Relaxed structures: CuIn3P2S2

In CuIn3P2S2, one S atom in 8 was replaced by Cl or Bi. All runs used one cell of 32 atoms, in which the atoms and the lattice relaxed.

CuIn3P2S2 (P-4m2), relaxed in vdW-DF3-opt2 (Quantum ESPRESSO):
{"group": "P-4m2", "cell": {"a": 4.093, "c": 11.25}, "sites": [["Cu", "1a", 0, 0, 0], ["In", "1d", 0, 0, 0.5], ["In", "2f", 0.5, 0.5, 0.2319], ["P", "2g", 0, 0.5, 0.3655], ["S", "2g", 0, 0.5, 0.9002]]}

Cl substituting for S in CuIn3P2S2 (P-4m2), 1 in 8, relaxed in r2SCAN (our DFT code):
32
Lattice="0 8.2564 0 -8.2425 0 0 4.1212 4.1282 11.2875" pbc="T T T"
Cu -4.121 0.413 0.338
Cu -4.121 3.715 0.338
S -6.197 4.12 1.15
S -2.046 4.12 1.15
S -6.197 8.265 1.15
S -2.046 8.265 1.15
In -6.182 2.064 2.638
In -2.061 2.064 2.638
In -6.181 6.192 2.613
In -2.062 6.192 2.613
P -4.121 2.064 4.136
P 0 2.064 4.129
P -4.121 6.192 4.099
P 0 6.192 4.111
In -4.121 4.142 5.615
In 0 4.132 5.621
In -4.121 8.242 5.615
In 0 8.253 5.621
P -2.063 4.14 7.133
P 2.063 4.14 7.133
P -2.063 8.245 7.133
P 2.063 8.245 7.133
In -2.089 6.192 8.641
In 2.089 6.192 8.641
In -2.191 10.321 8.583
In 2.191 10.321 8.583
Cl 0 10.321 9.998
S -4.121 6.192 10.131
S 0 6.192 10.072
S -4.121 10.321 10.181
Cu -4.121 4.149 11.256
Cu -4.121 8.236 11.256

Cl substituting for S in CuIn3P2S2 (P-4m2), 1 in 8, relaxed in PBEsol (our DFT code):
32
Lattice="0 8.207 0 -8.1846 0 0 4.0923 4.1035 11.2127" pbc="T T T"
Cu -4.092 0.386 0.321
Cu -4.092 3.717 0.321
S -6.156 4.101 1.115
S -2.029 4.101 1.115
S -6.156 8.21 1.115
S -2.029 8.21 1.115
In -6.133 2.052 2.603
In -2.051 2.052 2.603
In -6.138 6.155 2.59
In -2.047 6.155 2.59
P -4.092 2.052 4.105
P 0 2.052 4.089
P -4.092 6.155 4.075
P 0 6.155 4.086
In -4.092 4.115 5.58
In 0 4.102 5.582
In -4.092 8.196 5.58
In 0 8.208 5.582
P -2.047 4.114 7.091
P 2.047 4.114 7.091
P -2.047 8.196 7.091
P 2.047 8.196 7.091
In -2.176 10.259 8.539
In 2.176 10.259 8.539
In -2.075 6.155 8.594
In 2.075 6.155 8.594
S 0 6.155 10.031
Cl 0 10.259 9.967
S -4.092 6.155 10.095
S -4.092 10.259 10.146
Cu -4.092 4.123 11.183
Cu -4.092 8.188 11.183

Cl substituting for S in CuIn3P2S2 (P-4m2), 1 in 8, relaxed in vdW-DF3-opt2 (Quantum ESPRESSO):
32
Lattice="0 8.2682 0 -8.2564 0 0 4.1282 4.1341 11.2757" pbc="T T T"
Cu -4.128 0.372 0.317
Cu -4.128 3.762 0.317
S -6.209 4.131 1.124
S -2.047 4.131 1.124
S -6.209 8.271 1.124
S -2.047 8.271 1.124
In -6.189 2.067 2.622
In -2.067 2.067 2.622
In -6.19 6.201 2.607
In -2.067 6.201 2.607
P -4.128 2.067 4.127
P 0 2.067 4.114
P -4.128 6.201 4.1
P 0 6.201 4.106
In -4.128 4.144 5.614
In 0 4.134 5.613
In -4.128 8.258 5.614
In 0 8.268 5.613
P -2.063 4.144 7.13
P 2.063 4.144 7.13
P -2.063 8.258 7.13
P 2.063 8.258 7.13
In -2.09 6.201 8.639
In 2.09 6.201 8.639
In -2.193 10.335 8.588
In 2.193 10.335 8.588
Cl 0 10.335 10.034
S -4.128 6.201 10.142
S 0 6.201 10.082
S -4.128 10.335 10.2
Cu -4.128 4.157 11.243
Cu -4.128 8.245 11.243

Cl substituting for S in CuIn3P2S2 (P-4m2), 1 in 8, relaxed in r2SCAN+rVV10 (our DFT code):
32
Lattice="0 8.2252 0 -8.2179 0 0 4.109 4.1126 11.2077" pbc="T T T"
Cu -4.109 0.381 0.314
Cu -4.109 3.732 0.314
S -6.179 4.109 1.128
S -2.039 4.109 1.128
S -6.179 8.229 1.128
S -2.039 8.229 1.128
In -6.162 2.056 2.606
In -2.055 2.056 2.606
In -6.162 6.169 2.59
In -2.056 6.169 2.59
P -4.109 2.056 4.099
P 0 2.056 4.09
P -4.109 6.169 4.071
P 0 6.169 4.082
In -4.109 4.123 5.578
In 0 4.113 5.582
In -4.109 8.215 5.578
In 0 8.225 5.582
P -2.055 4.12 7.088
P 2.055 4.12 7.088
P -2.055 8.218 7.088
P 2.055 8.218 7.088
In -2.177 10.282 8.543
In 2.177 10.282 8.543
In -2.083 6.169 8.583
In 2.083 6.169 8.583
S 0 6.169 10.004
Cl 0 10.282 9.975
S -4.109 6.169 10.066
S -4.109 10.282 10.122
Cu -4.109 4.134 11.178
Cu -4.109 8.204 11.178

Bi substituting for S in CuIn3P2S2 (P-4m2), 1 in 8, spin-polarized, relaxed in r2SCAN (our DFT code):
32
Lattice="0 8.1777 0 -8.2521 0 0 4.126 4.0889 11.4231" pbc="T T T"
Cu -4.126 0.406 0.271
Cu -4.126 3.683 0.271
S -6.247 4.027 1.203
S -2.006 4.027 1.203
S -6.247 8.239 1.203
S -2.006 8.239 1.203
In -6.204 6.133 2.632
In -2.048 6.133 2.632
In -6.237 2.044 2.755
In -2.015 2.044 2.755
P -4.126 6.133 4.075
P 0 6.133 4.145
P -4.126 2.044 4.162
P 0 2.044 4.274
In -4.126 4.122 5.638
In -4.126 8.145 5.638
In 0 4.127 5.735
In 0 8.14 5.735
P -2.102 4.096 7.169
P 2.102 4.096 7.169
P -2.102 8.171 7.169
P 2.102 8.171 7.169
In -2.122 6.133 8.677
In 2.122 6.133 8.677
In -2.083 10.222 8.704
In 2.083 10.222 8.704
S 0 6.133 10.129
S -4.126 6.133 10.212
S -4.126 10.222 10.184
Bi 0 10.222 10.587
Cu -4.126 4.072 11.344
Cu -4.126 8.195 11.344

Bi substituting for S in CuIn3P2S2 (P-4m2), 1 in 8, spin-polarized, relaxed in PBEsol (our DFT code):
32
Lattice="0 8.1417 0 -8.2011 0 0 4.1006 4.0708 11.3255" pbc="T T T"
Cu -4.101 0.439 0.292
Cu -4.101 3.631 0.292
S -6.208 4.01 1.152
S -1.993 4.01 1.152
S -6.208 8.203 1.152
S -1.993 8.203 1.152
In -6.161 6.106 2.591
In -2.04 6.106 2.591
In -6.2 2.035 2.711
In -2.001 2.035 2.711
P -4.101 6.106 4.041
P -4.101 2.035 4.114
P 0 6.106 4.098
P 0 2.035 4.233
In -4.101 4.098 5.589
In -4.101 8.114 5.589
In 0 4.111 5.684
In 0 8.101 5.684
P -2.088 4.069 7.117
P 2.088 4.069 7.117
P -2.088 8.144 7.117
P 2.088 8.144 7.117
In -2.115 6.106 8.606
In 2.115 6.106 8.606
In -2.061 10.177 8.655
In 2.061 10.177 8.655
S 0 6.106 10.048
S -4.101 10.177 10.129
S -4.101 6.106 10.156
Bi 0 10.177 10.566
Cu -4.101 4.057 11.244
Cu -4.101 8.155 11.244

Bi substituting for S in CuIn3P2S2 (P-4m2), 1 in 8, spin-polarized, relaxed in r2SCAN+rVV10 (our DFT code):
32
Lattice="0 8.1472 0 -8.2221 0 0 4.111 4.0736 11.3618" pbc="T T T"
Cu -4.111 0.414 0.278
Cu -4.111 3.659 0.278
S -6.226 4.01 1.185
S -1.996 4.01 1.185
S -6.226 8.21 1.185
S -1.996 8.21 1.185
In -6.182 6.11 2.607
In -2.04 6.11 2.607
In -6.219 2.037 2.736
In -2.003 2.037 2.736
P -4.111 6.11 4.046
P -4.111 2.037 4.133
P 0 6.11 4.117
P 0 2.037 4.256
In -4.111 4.106 5.604
In -4.111 8.115 5.604
In 0 4.115 5.707
In 0 8.106 5.707
P -2.095 4.079 7.134
P 2.095 4.079 7.134
P -2.095 8.142 7.134
P 2.095 8.142 7.134
In -2.117 6.11 8.636
In 2.117 6.11 8.636
In -2.07 10.184 8.665
In 2.07 10.184 8.665
S 0 6.11 10.072
S -4.111 10.184 10.135
S -4.111 6.11 10.168
Bi 0 10.184 10.551
Cu -4.111 4.055 11.282
Cu -4.111 8.166 11.282
